Relaxed structures: P4/nmm LaCuOS(001) on Imma Zn2SnO4(001) [spinel (100)]

5 cells of LaCuOS(001) on 2 of Zn2SnO4(001), with [2-10] along [110]; the film is strained by −0.5% and −4.5% in the plane and +2.8% along its normal. The learned potential PET-MAD placed the film on the substrate, for up to three pairs of terminations. DFT then relaxed up to 6 Å on each side of the interface, with the rest of the substrate held and the rest of the film rigid, and the same atoms of each slab alone.

The interface (30 Cu, 30 La, 126 O, 30 S, 24 Sn and 48 Zn atoms), relaxed in r2SCAN+rVV10:
288
Lattice="5.9844 6.236 0 -5.9844 6.236 0 0 0 64.8" pbc="T T F"
O -1.34 4.676 6.832
O 1.336 4.676 6.836
O -1.34 10.912 6.832
O 1.336 10.912 6.836
O -1.321 1.557 6.897
O 1.316 1.557 6.898
O -1.321 7.793 6.897
O 1.316 7.793 6.898
Sn -0.002 3.121 7.045
Sn -0.002 6.23 7.044
Sn -0.002 9.357 7.045
Sn -0.001 12.466 7.044
Zn -2.993 4.674 8.013
Zn 2.992 4.674 8.013
Zn -4.465 7.793 9.044
Zn -1.53 7.794 9.039
Zn 1.52 7.793 9.044
Zn 4.455 7.794 9.039
O -0.005 0.104 9.051
O -0.004 3.012 9.051
O -0.005 6.34 9.051
O -0.004 9.248 9.051
O -2.996 6.318 9.165
O 2.989 6.318 9.165
O -2.996 9.268 9.167
O 2.988 9.268 9.167
Zn 0 4.676 10.077
Zn -0.001 10.912 10.077
Sn -2.992 3.117 11.217
Sn -2.993 6.235 11.217
Sn 2.992 6.235 11.217
O -4.384 7.794 11.211
O -1.602 7.793 11.213
O 1.601 7.794 11.211
O 4.383 7.793 11.213
Sn -2.992 9.353 11.217
O -4.382 4.675 11.257
O -1.604 4.677 11.257
O 1.602 4.675 11.257
O 4.38 4.677 11.257
Zn 0 1.559 12.441
Zn 0 7.795 12.441
O -2.992 3.224 13.257
O 2.992 3.224 13.257
O -2.992 6.13 13.257
O 2.992 6.13 13.257
Zn -4.488 4.677 13.383
Zn -1.496 4.677 13.383
Zn 1.496 4.677 13.383
Zn 4.488 4.677 13.383
O 0 3.224 13.51
O 0 6.13 13.51
O 0 9.46 13.51
O 0 12.366 13.51
Zn -2.992 7.795 14.327
Zn 2.992 7.795 14.327
Sn 0 0 15.548
Sn 0 3.118 15.548
O -1.399 4.677 15.543
O 1.399 4.677 15.543
Sn 0 6.236 15.548
Sn 0 9.354 15.548
O -1.399 10.913 15.543
O 1.399 10.913 15.543
O -1.399 1.559 15.554
O 1.399 1.559 15.554
O -1.399 7.795 15.554
O 1.399 7.795 15.554
Zn -2.992 4.677 16.77
Zn 2.992 4.677 16.77
O 0 0.106 17.587
O 0 3.013 17.587
O 0 6.341 17.587
O 0 9.248 17.587
Zn -1.496 1.559 17.713
Zn 1.496 1.559 17.713
Zn -1.496 7.795 17.713
Zn 1.496 7.795 17.713
O -2.992 6.341 17.84
O 2.992 6.341 17.84
O -2.992 9.248 17.84
O 2.992 9.248 17.84
Zn 0 4.677 18.656
Zn 0 10.913 18.656
Sn -2.992 3.118 19.878
Sn 2.992 3.118 19.878
O -4.391 4.677 19.884
O -1.593 4.677 19.884
O 1.593 4.677 19.884
O 4.391 4.677 19.884
Sn -2.992 6.236 19.878
Sn 2.992 6.236 19.878
O -4.391 7.795 19.872
O -1.593 7.795 19.872
O 1.593 7.795 19.872
O 4.391 7.795 19.872
Zn 0 1.559 21.1
Zn 0 7.795 21.1
O -2.992 3.224 21.916
O 2.992 3.224 21.916
O -2.992 6.13 21.916
O 2.992 6.13 21.916
Zn -4.488 4.677 22.043
Zn -1.496 4.677 22.043
Zn 1.496 4.677 22.043
Zn 4.488 4.677 22.043
O 0 3.224 22.17
O 0 6.13 22.17
O 0 9.46 22.17
O 0 12.366 22.17
Zn -2.992 7.795 22.986
Zn 2.992 7.795 22.986
Sn 0 0 24.208
O -1.399 1.559 24.214
O 1.399 1.559 24.214
Sn 0 3.118 24.208
O -1.399 4.677 24.202
O 1.399 4.677 24.202
Sn 0 6.236 24.208
O -1.399 7.795 24.214
O 1.399 7.795 24.214
Sn 0 9.354 24.208
O -1.399 10.913 24.202
O 1.399 10.913 24.202
Zn -2.992 4.677 25.43
Zn 2.992 4.677 25.43
O -0.001 0.108 26.244
O 0.004 3.013 26.24
O 0.004 6.348 26.242
O -0.003 9.248 26.241
Zn 1.497 1.595 26.37
O -2.993 6.372 26.432
Zn -1.504 7.836 26.364
Zn 1.5 7.773 26.365
Zn 4.491 7.777 26.362
O 3 6.325 26.518
O 2.995 9.222 26.457
O -3 9.287 26.544
Zn 0.036 4.679 27.292
Zn -0.036 10.911 27.308
O -4.382 4.661 28.446
O -1.596 4.666 28.439
Sn -2.996 6.229 28.443
O -4.374 7.806 28.526
O -1.619 7.814 28.506
O 1.616 7.779 28.527
O 4.397 7.786 28.532
Sn 2.997 9.344 28.483
Sn 2.987 3.13 28.601
O 1.606 4.702 28.586
O 4.389 4.681 28.605
Sn 3.023 6.238 28.56
Zn -0.018 7.864 29.725
Zn 0.02 1.548 29.784
O -2.982 6.034 30.442
O -2.986 3.239 30.524
Zn -1.441 4.638 30.543
Zn 1.277 4.867 30.64
Zn 1.422 10.885 30.579
O 3.043 3.185 30.694
O 0.013 3.302 30.673
O 2.987 6.132 30.651
O 0.006 9.512 30.743
O -0.123 6.229 30.781
Zn -1.355 10.984 30.794
O 0.095 12.368 30.837
Zn -2.812 7.675 31.52
Zn 2.836 7.841 31.607
Cu 0.056 2.841 32.542
Cu -4.958 6.651 32.508
Cu 2.486 4.064 32.644
Cu -0.914 6.2 32.555
Cu 0.112 9.113 32.672
S -2.909 6.413 33.538
S 0.692 4.885 33.644
S 1.991 8.5 33.605
S -1.634 9.96 33.745
S -0.541 1.23 33.894
La 1.896 2.442 35.432
La -1.676 3.662 35.384
La 3.099 6.173 35.387
La -0.486 7.459 35.434
La 0.692 11.192 35.408
O -1.093 5.559 36.642
O -3.478 4.312 36.697
O 2.499 4.319 36.701
O 4.902 5.562 36.749
O -4.665 6.798 36.704
O 1.306 6.815 36.747
O 3.691 8.057 36.687
O 0.118 9.318 36.681
O 0.096 3.076 36.769
O -2.278 8.056 36.776
La -0.494 1.197 38.028
La 0.701 4.947 38.024
La -2.874 6.171 38.024
La 1.913 8.687 38.023
La -1.688 9.934 38.037
S 1.905 2.446 39.673
S -1.685 3.693 39.673
S 3.102 6.188 39.673
S -0.488 7.435 39.673
S 0.708 11.176 39.673
Cu 0.108 3.07 41.077
Cu -3.482 4.317 41.077
Cu 2.505 4.317 41.062
Cu -1.085 5.564 41.062
Cu 4.896 5.564 41.077
Cu -4.676 6.811 41.062
Cu 1.305 6.811 41.077
Cu -2.285 8.058 41.077
Cu 3.702 8.058 41.062
Cu 0.112 9.306 41.062
S -0.487 1.196 42.469
S 0.71 4.938 42.469
S -2.881 6.185 42.469
S 1.907 8.679 42.469
S -1.684 9.927 42.469
La 1.905 2.444 44.113
La -1.686 3.691 44.113
La 3.101 6.186 44.113
La -0.489 7.433 44.113
La 0.708 11.174 44.113
O 0.109 3.068 45.444
O -3.481 4.316 45.444
O 2.504 4.315 45.397
O -1.087 5.562 45.397
O 4.897 5.563 45.444
O -4.678 6.809 45.397
O 1.306 6.81 45.444
O -2.284 8.057 45.444
O 3.7 8.056 45.397
O 0.11 9.303 45.397
La -0.489 1.198 46.727
La 0.707 4.939 46.727
La -2.883 6.186 46.727
La 1.904 8.681 46.727
La -1.686 9.928 46.727
S 1.905 2.446 48.372
S -1.685 3.693 48.372
S 3.102 6.188 48.372
S -0.488 7.435 48.372
S 0.708 11.176 48.372
Cu 0.108 3.07 49.776
Cu -3.482 4.317 49.776
Cu 2.505 4.317 49.761
Cu -1.085 5.564 49.761
Cu 4.896 5.564 49.776
Cu -4.676 6.811 49.761
Cu 1.305 6.811 49.776
Cu -2.285 8.058 49.776
Cu 3.702 8.058 49.761
Cu 0.112 9.306 49.761
S -0.487 1.196 51.168
S 0.71 4.938 51.168
S -2.881 6.185 51.168
S 1.907 8.679 51.168
S -1.684 9.927 51.168
La 1.906 2.445 52.786
La -1.685 3.692 52.786
La 3.103 6.187 52.786
La -0.488 7.434 52.786
La 0.709 11.175 52.786
O 0.112 3.068 54.133
O -3.479 4.316 54.133
O 2.506 4.317 54.062
O -1.085 5.564 54.062
O 4.899 5.563 54.133
O -4.675 6.811 54.062
O 1.309 6.81 54.133
O -2.282 8.057 54.133
O 3.703 8.058 54.062
O 0.112 9.306 54.062
La -0.49 1.196 55.389
La 0.707 4.938 55.389
La -2.884 6.185 55.389
La 1.904 8.679 55.389
La -1.687 9.926 55.389
S 1.91 2.451 57.121
S -1.68 3.698 57.121
S 3.107 6.192 57.121
S -0.483 7.44 57.121
S 0.714 11.181 57.121
Cu 0.11 3.054 58.018
Cu -3.48 4.302 58.018
Cu 4.898 5.549 58.018
Cu 1.307 6.796 58.018
Cu -2.283 8.043 58.018

The strained slab of P4/nmm LaCuOS(001) alone (30 Cu, 30 La, 30 O and 30 S atoms), relaxed in r2SCAN+rVV10:
120
Lattice="5.9844 6.236 0 -5.9844 6.236 0 0 0 40.32" pbc="T T F"
S 0.701 4.783 6.889
Cu 0.134 3.006 7.935
Cu 2.427 4.242 8.006
Cu -0.971 5.45 8.015
Cu -4.527 6.859 8.31
Cu 0.072 9.302 8.351
S -0.464 1.254 9.025
S -2.684 6.128 9.11
S -1.793 10.022 9.12
S 1.89 8.604 9.206
La 1.952 2.41 10.833
La -1.739 3.658 10.778
La 3.14 6.238 10.76
La -0.48 7.487 10.832
La 0.737 11.154 10.822
O 2.504 4.344 12.017
O -1.065 5.545 12.027
O 0.123 3.066 12.094
O 4.907 5.591 12.124
O -4.639 6.794 12.107
O 1.32 6.803 12.125
O 3.715 8.053 12.096
O 0.105 9.328 12.148
O -3.464 4.301 12.179
O -2.266 8.068 12.201
La -0.463 1.206 13.415
La 0.716 4.934 13.384
La -2.845 6.168 13.436
La 1.913 8.665 13.439
La -1.694 9.972 13.43
S 1.92 2.447 15.063
S -1.671 3.694 15.063
S 3.117 6.188 15.063
S -0.474 7.435 15.063
S 0.723 11.177 15.063
Cu 0.123 3.07 16.467
Cu -3.468 4.317 16.467
Cu 2.52 4.317 16.453
Cu -1.071 5.565 16.453
Cu 4.91 5.564 16.467
Cu -4.661 6.812 16.453
Cu 1.32 6.812 16.467
Cu -2.271 8.059 16.467
Cu 3.717 8.059 16.453
Cu 0.126 9.306 16.453
S -0.472 1.197 17.859
S 0.725 4.938 17.859
S -2.866 6.186 17.859
S 1.922 8.68 17.859
S -1.669 9.927 17.859
La 1.919 2.445 19.503
La -1.672 3.692 19.503
La 3.116 6.186 19.503
La -0.475 7.433 19.503
La 0.722 11.175 19.503
O 0.124 3.069 20.835
O -3.467 4.316 20.835
O 2.518 4.315 20.787
O -1.073 5.562 20.787
O 4.911 5.564 20.835
O -4.663 6.81 20.787
O 1.321 6.811 20.835
O -2.27 8.058 20.835
O 3.715 8.057 20.787
O 0.124 9.304 20.787
La -0.475 1.198 22.118
La 0.722 4.94 22.118
La -2.869 6.187 22.118
La 1.919 8.681 22.118
La -1.672 9.928 22.118
S 1.92 2.447 23.762
S -1.671 3.694 23.762
S 3.117 6.188 23.762
S -0.474 7.435 23.762
S 0.723 11.177 23.762
Cu 0.123 3.07 25.166
Cu -3.468 4.317 25.166
Cu 2.52 4.317 25.152
Cu -1.071 5.565 25.152
Cu 4.91 5.564 25.166
Cu -4.661 6.812 25.152
Cu 1.32 6.812 25.166
Cu -2.271 8.059 25.166
Cu 3.717 8.059 25.152
Cu 0.126 9.306 25.152
S -0.472 1.197 26.558
S 0.725 4.938 26.558
S -2.866 6.186 26.558
S 1.922 8.68 26.558
S -1.669 9.927 26.558
La 1.921 2.446 28.176
La -1.67 3.693 28.176
La 3.117 6.187 28.176
La -0.473 7.434 28.176
La 0.724 11.176 28.176
O 0.126 3.069 29.523
O -3.464 4.316 29.523
O 2.521 4.317 29.452
O -1.07 5.564 29.452
O 4.914 5.563 29.523
O -4.661 6.812 29.452
O 1.323 6.811 29.523
O -2.267 8.058 29.523
O 3.718 8.059 29.452
O 0.127 9.306 29.452
La -0.475 1.197 30.779
La 0.722 4.938 30.779
La -2.869 6.186 30.779
La 1.919 8.68 30.779
La -1.672 9.927 30.779
S 1.925 2.451 32.511
S -1.665 3.699 32.511
S 3.122 6.193 32.511
S -0.469 7.44 32.511
S 0.728 11.182 32.511
Cu 0.125 3.055 33.409
Cu -3.466 4.302 33.409
Cu 4.913 5.549 33.409
Cu 1.322 6.797 33.409
Cu -2.269 8.044 33.409

The interface (30 Cu, 30 La, 126 O, 30 S, 24 Sn and 48 Zn atoms), relaxed in r2SCAN+rVV10:
288
Lattice="5.9844 6.236 0 -5.9844 6.236 0 0 0 64.8" pbc="T T F"
Zn -3.006 4.676 6.709
Zn 2.978 4.676 6.709
O -0.004 0.123 6.958
O -0.002 2.992 6.959
O -0.004 6.359 6.958
O -0.002 9.228 6.959
Zn -1.316 1.558 7.094
Zn 1.309 1.557 7.1
O -2.995 6.438 7.148
O 2.989 6.438 7.148
Zn -1.316 7.794 7.094
Zn 1.309 7.793 7.1
O -2.995 9.149 7.146
O 2.989 9.149 7.146
Zn -0.003 4.676 7.824
Zn -0.003 10.912 7.824
O -4.354 4.675 9.184
O -1.631 4.677 9.187
O 1.63 4.675 9.184
O 4.353 4.677 9.187
Sn -2.993 6.254 9.258
Sn 2.992 6.254 9.258
O -4.377 7.794 9.259
O -1.608 7.794 9.261
O 1.607 7.794 9.259
O 4.376 7.794 9.261
Sn -2.992 9.334 9.257
Sn 2.992 9.334 9.257
Zn 0.001 1.558 10.458
Zn 0.001 7.794 10.458
O -2.993 3.232 11.29
O 2.992 3.232 11.29
O -2.993 6.123 11.29
O 2.992 6.123 11.29
Zn -4.488 4.677 11.384
Zn -1.496 4.677 11.384
Zn 1.496 4.677 11.384
Zn 4.488 4.677 11.384
O 0 3.224 11.511
O 0 6.13 11.511
O 0 9.46 11.511
O 0 12.366 11.511
Zn -2.992 7.795 12.327
Zn 2.992 7.795 12.327
Sn 0 0 13.549
Sn 0 3.118 13.549
O -1.399 4.677 13.544
O 1.399 4.677 13.544
Sn 0 6.236 13.549
Sn 0 9.354 13.549
O -1.399 10.913 13.544
O 1.399 10.913 13.544
O -1.399 1.559 13.555
O 1.399 1.559 13.555
O -1.399 7.795 13.555
O 1.399 7.795 13.555
Zn -2.992 4.677 14.771
Zn 2.992 4.677 14.771
O 0 0.106 15.587
O 0 3.013 15.587
O 0 6.341 15.587
O 0 9.248 15.587
Zn -1.496 1.559 15.714
Zn 1.496 1.559 15.714
Zn -1.496 7.795 15.714
Zn 1.496 7.795 15.714
O -2.992 6.341 15.841
O 2.992 6.341 15.841
O -2.992 9.248 15.841
O 2.992 9.248 15.841
Zn 0 4.677 16.657
Zn 0 10.913 16.657
Sn -2.992 3.118 17.879
Sn 2.992 3.118 17.879
O -4.391 4.677 17.885
O -1.593 4.677 17.885
O 1.593 4.677 17.885
O 4.391 4.677 17.885
Sn -2.992 6.236 17.879
Sn 2.992 6.236 17.879
O -4.391 7.795 17.873
O -1.593 7.795 17.873
O 1.593 7.795 17.873
O 4.391 7.795 17.873
Zn 0 1.559 19.101
Zn 0 7.795 19.101
O -2.992 3.224 19.917
O 2.992 3.224 19.917
O -2.992 6.13 19.917
O 2.992 6.13 19.917
Zn -4.488 4.677 20.044
Zn -1.496 4.677 20.044
Zn 1.496 4.677 20.044
Zn 4.488 4.677 20.044
O 0 3.224 20.171
O 0 6.13 20.171
O 0 9.46 20.171
O 0 12.366 20.171
Zn -2.992 7.795 20.987
Zn 2.992 7.795 20.987
Sn 0 0 22.209
O -1.399 1.559 22.215
O 1.399 1.559 22.215
Sn 0 3.118 22.209
O -1.399 4.677 22.203
O 1.399 4.677 22.203
Sn 0 6.236 22.209
O -1.399 7.795 22.215
O 1.399 7.795 22.215
Sn 0 9.354 22.209
O -1.399 10.913 22.203
O 1.399 10.913 22.203
Zn -2.992 4.677 23.431
Zn 2.992 4.677 23.431
O 0 0.106 24.247
O 0 3.013 24.247
O 0 6.341 24.247
O 0 9.248 24.247
Zn -1.496 1.559 24.374
Zn 1.496 1.559 24.374
Zn -1.496 7.795 24.374
Zn 1.496 7.795 24.374
O -2.992 6.341 24.501
O 2.992 6.341 24.501
O -2.992 9.248 24.501
O 2.992 9.248 24.501
Zn 0 4.677 25.317
Zn 0 10.913 25.317
O -1.61 4.668 26.521
O 1.616 4.684 26.507
Sn -3.008 6.227 26.537
Sn 3.01 6.247 26.525
O -4.387 7.788 26.539
O -1.606 7.798 26.515
O 1.596 7.808 26.521
O 4.396 7.8 26.533
Sn -2.976 9.357 26.535
Sn 2.979 9.357 26.533
O -4.409 4.672 26.56
O 4.402 4.689 26.558
Zn -0.017 7.907 27.723
Zn 0.005 1.471 27.784
O -3.02 3.227 28.577
O 3.001 3.241 28.565
Zn -1.505 4.635 28.646
Zn 1.494 4.692 28.581
O -3.005 6.086 28.569
O -0.021 6.147 28.614
O 3.006 6.165 28.557
O 0.002 3.21 28.723
Zn 4.489 4.754 28.777
Zn 1.456 10.899 28.792
O -0.062 9.486 28.919
O 0.018 12.379 29.005
Zn -3.011 7.772 29.586
Zn 2.978 7.811 29.623
Sn -0.012 6.286 30.599
Sn 0.166 3.124 30.726
O 1.415 4.785 30.654
O -1.332 1.644 30.836
O 1.441 1.582 30.833
O -1.28 4.683 30.831
O -1.422 7.715 30.761
O 1.338 7.79 30.848
O 4.547 4.788 30.98
Sn -0.22 9.35 30.984
O 1.315 10.808 30.967
Sn -5.894 6.269 31.117
Cu 2.965 4.581 32.078
Cu -3.195 4.505 32.183
Cu 3.88 8.063 32.522
Cu 1.359 8.382 32.853
Cu -0.447 4.338 32.951
S 0.218 0.28 33.6
S -0.637 9.025 33.559
S 1.579 4.004 33.652
S -2.144 5.251 33.934
S 2.812 7.715 34.293
La 3.979 5.235 35.447
La -3.259 7.72 35.404
La 0.355 6.477 35.512
La 1.557 10.234 35.508
La -0.842 2.74 35.587
O -3.846 5.891 36.743
O -2.628 9.586 36.663
O 0.988 2.112 36.821
O -0.229 4.627 36.818
O 2.171 5.843 36.824
O -1.467 7.12 36.772
O 4.571 7.089 36.813
O 0.934 8.348 36.8
O -0.248 10.851 36.831
O -2.639 3.382 36.917
La 1.589 3.985 38.099
La -2.048 5.267 38.121
La -5.614 6.478 38.131
La 2.745 7.718 38.129
La -0.863 8.978 38.087
S -0.838 2.744 39.759
S 3.949 5.239 39.759
S 0.359 6.486 39.759
S -3.232 7.733 39.759
S 1.556 10.228 39.759
Cu -0.238 4.615 41.148
Cu -3.829 5.862 41.148
Cu 4.549 7.11 41.148
Cu 0.959 8.357 41.148
Cu -2.632 9.604 41.148
Cu 0.955 2.121 41.163
Cu -2.635 3.368 41.163
Cu 2.152 5.862 41.163
Cu -1.438 7.109 41.163
Cu -0.241 10.851 41.163
S 1.557 3.989 42.555
S -2.034 5.236 42.555
S -5.624 6.483 42.555
S 2.754 7.731 42.555
S -0.837 8.978 42.555
La -0.839 2.742 44.199
La 3.948 5.237 44.199
La 0.358 6.484 44.199
La -3.233 7.731 44.199
La 1.555 10.226 44.199
O 0.956 2.12 45.53
O -2.634 3.367 45.53
O -0.24 4.613 45.482
O -3.831 5.86 45.482
O 2.153 5.861 45.53
O -1.437 7.109 45.53
O 4.548 7.107 45.482
O 0.957 8.355 45.482
O -2.634 9.602 45.482
O -0.24 10.85 45.53
La 1.554 3.99 46.813
La -2.036 5.238 46.813
La -5.627 6.485 46.813
La 2.751 7.732 46.813
La -0.839 8.979 46.813
S -0.838 2.744 48.458
S 3.949 5.239 48.458
S 0.359 6.486 48.458
S -3.232 7.733 48.458
S 1.556 10.228 48.458
Cu -0.238 4.615 49.847
Cu -3.829 5.862 49.847
Cu 4.549 7.11 49.847
Cu 0.959 8.357 49.847
Cu -2.632 9.604 49.847
Cu 0.955 2.121 49.862
Cu -2.635 3.368 49.862
Cu 2.152 5.862 49.862
Cu -1.438 7.109 49.862
Cu -0.241 10.851 49.862
S 1.557 3.989 51.253
S -2.034 5.236 51.253
S -5.624 6.483 51.253
S 2.754 7.731 51.253
S -0.837 8.978 51.253
La -0.838 2.744 52.872
La 3.95 5.238 52.872
La 0.359 6.485 52.872
La -3.231 7.732 52.872
La 1.556 10.227 52.872
O -0.237 4.615 54.148
O -3.828 5.862 54.148
O 4.55 7.109 54.148
O 0.959 8.357 54.148
O -2.631 9.604 54.148
O 0.959 2.12 54.219
O -2.632 3.367 54.219
O 2.156 5.861 54.219
O -1.435 7.108 54.219
O -0.238 10.85 54.219
La 1.554 3.989 55.475
La -2.037 5.236 55.475
La -5.627 6.483 55.475
La 2.751 7.731 55.475
La -0.84 8.978 55.475
S -0.833 2.749 57.207
S 3.955 5.244 57.207
S 0.364 6.491 57.207
S -3.227 7.738 57.207
S 1.561 10.232 57.207
Cu 0.958 2.106 58.104
Cu -2.633 3.353 58.104
Cu 2.154 5.847 58.104
Cu -1.436 7.095 58.104
Cu -0.239 10.836 58.104
